Relaxed point defects in Hf12ZrN7 (R-3)

Each is one defect in a periodic cell, named by the atoms that it adds and removes. Nearby atoms may have rearranged, and its site needn't be the most stable one. Unless it was free, the lattice is the bulk crystal's, which may come from another functional.

One interstitial N atom (Hf48N29Zr4), relaxed in r2SCAN with the lattice free:
81
Lattice="5.7681 -9.9594 -0.0023 5.7787 9.9655 0.0201 -23.0703 13.2829 10.4964" pbc="T T T"
Hf 5.396 1.573 0.014
Hf 2.235 2.301 0.022
Hf 7.51 3.828 0.02
Hf 4.486 4.543 0.02
Hf 6.676 6.91 0.042
Hf 8.471 0.753 0.083
N 5.761 -3.307 1.308
N -0.418 -1.795 1.31
N 1.799 0.528 1.323
N -1.324 1.266 1.323
N 7.128 2.044 1.311
N 4.018 2.809 1.298
N 6.249 5.118 1.297
Zr 0.018 -6.639 2.613
Hf -0.849 -3.587 2.579
Hf 1.331 -1.213 2.594
Hf -1.69 -0.544 2.604
Hf 3.55 1.074 2.613
Hf 0.41 1.749 2.585
Hf -2.667 2.536 2.598
Hf 2.708 4.125 2.626
Hf -0.368 4.903 2.646
Hf 1.731 7.185 2.626
Hf -3.528 5.599 2.654
Hf -1.298 7.868 2.654
Hf 0.868 10.242 2.679
N 0.019 0.008 3.928
N -3.967 3.843 3.941
N 1.371 5.375 3.946
N -1.751 6.12 3.927
N 0.458 8.449 3.933
N -6.213 1.531 3.954
N -7.094 4.61 3.957
Hf -6.635 -0.248 5.226
Hf -4.438 2.117 5.229
Hf -7.479 2.836 5.245
Hf -2.205 4.358 5.225
Hf -5.334 5.072 5.214
Hf -8.45 5.843 5.228
Zr 0.011 6.668 5.256
Hf -3.068 7.407 5.295
Hf -6.149 8.222 5.268
Hf -9.316 8.945 5.28
Hf -4.038 10.45 5.268
Hf -7.056 11.183 5.262
Hf -4.822 13.558 5.316
N -11.929 4.83 6.542
N -7.53 9.454 6.544
N -5.302 11.761 6.535
N -5.771 3.336 6.565
N -8.853 4.102 6.555
N -9.732 7.145 6.567
N -12.872 7.904 6.573
N -4.41 8.678 6.563
Hf -12.405 3.053 7.838
Hf -10.196 5.391 7.826
Hf -11.128 8.393 7.842
Hf -14.2 9.174 7.84
Hf -13.227 6.094 7.855
Hf -7.991 7.736 7.854
Zr -5.744 9.972 7.879
Hf -8.836 10.761 7.902
Hf -11.895 11.53 7.911
Hf -15.062 12.256 7.883
Hf -9.799 13.833 7.885
Hf -12.85 14.491 7.878
Hf -10.674 16.876 7.914
N -17.735 8.177 9.191
N -15.505 10.48 9.18
N -18.624 11.25 9.19
N -10.167 12.028 9.176
N -13.288 12.768 9.165
N -11.086 15.098 9.177
N -17.267 16.604 9.187
Hf -19.969 12.527 10.444
Zr -17.282 3.328 10.481
Hf -18.179 6.381 10.451
Hf -15.982 8.748 10.477
Hf -19.004 9.45 10.463
Hf -13.739 10.986 10.473
Hf -16.88 11.71 10.464
